Relaxed surfaces of MgIr7 (Fm-3m)

Miller indices refer to the conventional cell with roughly a = 7.8 Å. A slab's termination, or an adsorbate's site, needn't be the most stable one. Unless it was free, the lattice is the bulk crystal's, which may come from another functional.

A (111) slab (14 Ir and 2 Mg atoms), relaxed in r2SCAN with the first 8 atoms held:
16
Lattice="5.4429 0 0 -2.7214 4.7137 0 0 0 20.9862" pbc="T T F"
Ir 1.352 0.781 5.957
Ir 4.091 0.781 5.957
Ir 0 3.142 6.002
Ir 2.721 3.152 5.957
Mg 0 0 8.132
Ir 2.721 0 8.132
Ir -1.361 2.357 8.132
Ir 1.361 2.357 8.132
Ir 0 1.594 10.338
Ir 2.721 1.571 10.327
Ir -1.341 3.917 10.338
Ir 1.341 3.917 10.338
Ir 1.366 0.789 12.487
Ir 4.076 0.789 12.487
Ir 2.721 3.136 12.487
Mg 0 3.142 12.907

A (111) slab (14 Ir and 2 Mg atoms), relaxed in r2SCAN with the first 8 atoms held:
16
Lattice="5.4429 0 0 -2.7214 4.7137 0 0 0 20.9862" pbc="T T F"
Mg 0 3.142 5.575
Ir 1.368 0.79 5.977
Ir 4.074 0.79 5.977
Ir 2.721 3.133 5.977
Ir 0 1.571 8.132
Ir 2.721 1.571 8.132
Ir -1.361 3.928 8.132
Ir 1.361 3.928 8.132
Mg 0 0 10.333
Ir -1.36 2.357 10.332
Ir 1.36 2.357 10.332
Ir 0 4.713 10.332
Ir 1.353 0.781 12.509
Ir 4.09 0.781 12.509
Ir 0 3.142 12.467
Ir 2.721 3.152 12.509

A (111) slab with H2O added as an adsorbate (2 H, 42 Ir, 6 Mg and 1 O atoms), relaxed in r2SCAN with the first 24 atoms held:
51
Lattice="0 9.4274 0 -8.1643 4.7137 0 0 0 20.9862" pbc="T T F"
Ir -1.352 0.781 5.957
Ir -5.443 3.142 6.002
Ir 0 3.142 6.002
Ir -2.721 3.152 5.957
Ir -6.812 5.494 5.957
Ir -4.074 5.494 5.957
Ir -1.369 5.494 5.957
Ir -5.443 7.866 5.957
Ir -2.721 7.856 6.002
Ir 0 7.866 5.957
Ir -6.795 10.208 5.957
Ir -4.091 10.208 5.957
Mg 0 0 8.132
Ir -4.082 2.357 8.132
Ir -1.361 2.357 8.132
Ir -5.443 4.714 8.132
Mg -2.721 4.714 8.132
Ir 0 4.714 8.132
Ir -6.804 7.071 8.132
Ir -4.082 7.071 8.132
Ir -1.361 7.071 8.132
Mg -5.443 9.427 8.132
Ir -2.721 9.427 8.132
Ir -6.804 11.784 8.132
Ir -2.721 1.571 10.334
Ir -0.004 1.592 10.332
Ir -6.775 3.913 10.34
Ir -4.11 3.913 10.341
Ir -1.34 3.92 10.334
Ir -5.443 6.287 10.333
Ir -2.718 6.306 10.335
Ir -0.001 6.285 10.332
Ir -6.822 8.627 10.328
Ir -4.065 8.627 10.332
Ir -1.381 8.632 10.331
Ir -5.442 11.03 10.343
Ir -2.754 3.142 12.484
Ir -6.775 5.48 12.489
Ir -4.111 5.47 12.487
Ir -1.345 5.502 12.493
Ir -5.45 7.86 12.486
Ir -6.802 10.229 12.485
Ir -4.084 10.243 12.489
Ir -1.369 10.207 12.489
Ir -8.151 12.572 12.48
Mg -0.007 3.131 12.857
Mg -2.732 7.845 12.854
Mg -5.434 12.559 13.236
O -5.952 12.509 15.277
H -6.466 11.696 15.389
H -6.591 13.227 15.398

A (111) slab with H2O added as an adsorbate (2 H, 42 Ir, 6 Mg and 1 O atoms), relaxed in r2SCAN with the first 24 atoms held:
51
Lattice="0 9.4274 0 -8.1643 4.7137 0 0 0 20.9862" pbc="T T F"
Mg -5.443 3.142 5.575
Mg 0 3.142 5.575
Mg -2.721 7.856 5.575
Ir -1.368 0.79 5.977
Ir -2.721 3.133 5.977
Ir -6.796 5.504 5.977
Ir -4.09 5.504 5.977
Ir -1.353 5.504 5.977
Ir -5.443 7.847 5.977
Ir 0 7.847 5.977
Ir -6.811 10.217 5.977
Ir -4.074 10.217 5.977
Ir -2.721 1.571 8.132
Ir 0 1.571 8.132
Ir -6.804 3.928 8.132
Ir -4.082 3.928 8.132
Ir -1.361 3.928 8.132
Ir -5.443 6.285 8.132
Ir -2.721 6.285 8.132
Ir 0 6.285 8.132
Ir -6.804 8.642 8.132
Ir -4.082 8.642 8.132
Ir -1.361 8.642 8.132
Ir -5.443 10.999 8.132
Ir -1.362 2.353 10.324
Mg -8.163 4.712 10.329
Ir -5.443 4.697 10.348
Mg -2.723 4.712 10.329
Ir -0.002 4.716 10.322
Ir -6.802 7.067 10.325
Ir -4.084 7.067 10.325
Ir -1.359 7.067 10.324
Mg -5.443 9.425 10.327
Ir -2.719 9.429 10.322
Ir -6.795 11.788 10.343
Ir -4.091 11.788 10.343
Ir -1.356 0.783 12.504
Ir 0 3.144 12.469
Ir -5.443 3.15 12.515
Ir -2.702 3.156 12.505
Ir -6.821 5.512 12.504
Ir -4.065 5.512 12.504
Ir -1.365 5.496 12.504
Ir -5.443 7.864 12.505
Ir -2.721 7.857 12.469
Ir -0.019 7.87 12.505
Ir -6.801 10.188 12.504
Ir -4.085 10.188 12.504
O -5.443 12.506 14.826
H -6.213 11.946 15.002
H -4.673 11.946 15.002

A (111) slab with NH3 added as an adsorbate (3 H, 42 Ir, 6 Mg and 1 N atoms), relaxed in r2SCAN with the first 24 atoms held:
52
Lattice="0 9.4274 0 -8.1643 4.7137 0 0 0 20.9862" pbc="T T F"
Mg -5.443 3.142 5.575
Mg 0 3.142 5.575
Mg -2.721 7.856 5.575
Ir -1.368 0.79 5.977
Ir -2.721 3.133 5.977
Ir -6.796 5.504 5.977
Ir -4.09 5.504 5.977
Ir -1.353 5.504 5.977
Ir -5.443 7.847 5.977
Ir 0 7.847 5.977
Ir -6.811 10.217 5.977
Ir -4.074 10.217 5.977
Ir -2.721 1.571 8.132
Ir 0 1.571 8.132
Ir -6.804 3.928 8.132
Ir -4.082 3.928 8.132
Ir -1.361 3.928 8.132
Ir -5.443 6.285 8.132
Ir -2.721 6.285 8.132
Ir 0 6.285 8.132
Ir -6.804 8.642 8.132
Ir -4.082 8.642 8.132
Ir -1.361 8.642 8.132
Ir -5.443 10.999 8.132
Mg 0 0 10.326
Ir -4.097 2.366 10.35
Ir -1.365 2.355 10.325
Ir -5.443 4.696 10.35
Mg -2.721 4.714 10.326
Ir 0 4.719 10.325
Ir -6.799 7.068 10.325
Ir -4.086 7.068 10.325
Ir -1.356 7.068 10.325
Mg -5.443 9.427 10.326
Ir -2.721 9.432 10.325
Ir -6.788 11.793 10.349
Ir -1.353 0.782 12.505
Ir 0 3.143 12.469
Ir -2.696 3.16 12.503
Ir -6.831 5.513 12.503
Ir -4.055 5.512 12.503
Ir -1.368 5.495 12.506
Ir -5.443 7.865 12.505
Ir -2.721 7.856 12.469
Ir -0.025 7.873 12.503
Ir -6.801 10.183 12.503
Ir -4.084 10.183 12.503
Ir -5.443 3.142 12.552
N -5.446 12.563 14.716
H -5.449 4.089 15.064
H -6.272 12.082 15.056
H -4.619 12.086 15.06

A (111) slab with NH3 added as an adsorbate (3 H, 42 Ir, 6 Mg and 1 N atoms), relaxed in r2SCAN with the first 24 atoms held:
52
Lattice="0 9.4274 0 -8.1643 4.7137 0 0 0 20.9862" pbc="T T F"
Ir -1.352 0.781 5.957
Ir -5.443 3.142 6.002
Ir 0 3.142 6.002
Ir -2.721 3.152 5.957
Ir -6.812 5.494 5.957
Ir -4.074 5.494 5.957
Ir -1.369 5.494 5.957
Ir -5.443 7.866 5.957
Ir -2.721 7.856 6.002
Ir 0 7.866 5.957
Ir -6.795 10.208 5.957
Ir -4.091 10.208 5.957
Mg 0 0 8.132
Ir -4.082 2.357 8.132
Ir -1.361 2.357 8.132
Ir -5.443 4.714 8.132
Mg -2.721 4.714 8.132
Ir 0 4.714 8.132
Ir -6.804 7.071 8.132
Ir -4.082 7.071 8.132
Ir -1.361 7.071 8.132
Mg -5.443 9.427 8.132
Ir -2.721 9.427 8.132
Ir -6.804 11.784 8.132
Ir -2.72 1.57 10.334
Ir -0.004 1.593 10.33
Ir -6.775 3.912 10.343
Ir -4.11 3.912 10.342
Ir -1.34 3.921 10.331
Ir -5.442 6.286 10.334
Ir -2.717 6.306 10.331
Ir -0.001 6.284 10.334
Ir -6.82 8.628 10.331
Ir -4.066 8.628 10.331
Ir -1.381 8.635 10.331
Ir -5.443 11.031 10.342
Ir -1.362 0.787 12.489
Ir -2.753 3.133 12.486
Ir -6.782 5.481 12.486
Ir -4.101 5.476 12.485
Ir -1.358 5.504 12.491
Ir -5.445 7.851 12.491
Ir -6.794 10.241 12.485
Ir -4.091 10.245 12.486
Ir -8.137 12.56 12.486
Mg -0.003 3.144 12.843
Mg -2.724 7.858 12.842
Mg -5.446 3.145 13.262
N -5.44 3.142 15.426
H -4.513 2.943 15.786
H -5.73 4.042 15.795
H -6.073 11.865 15.792
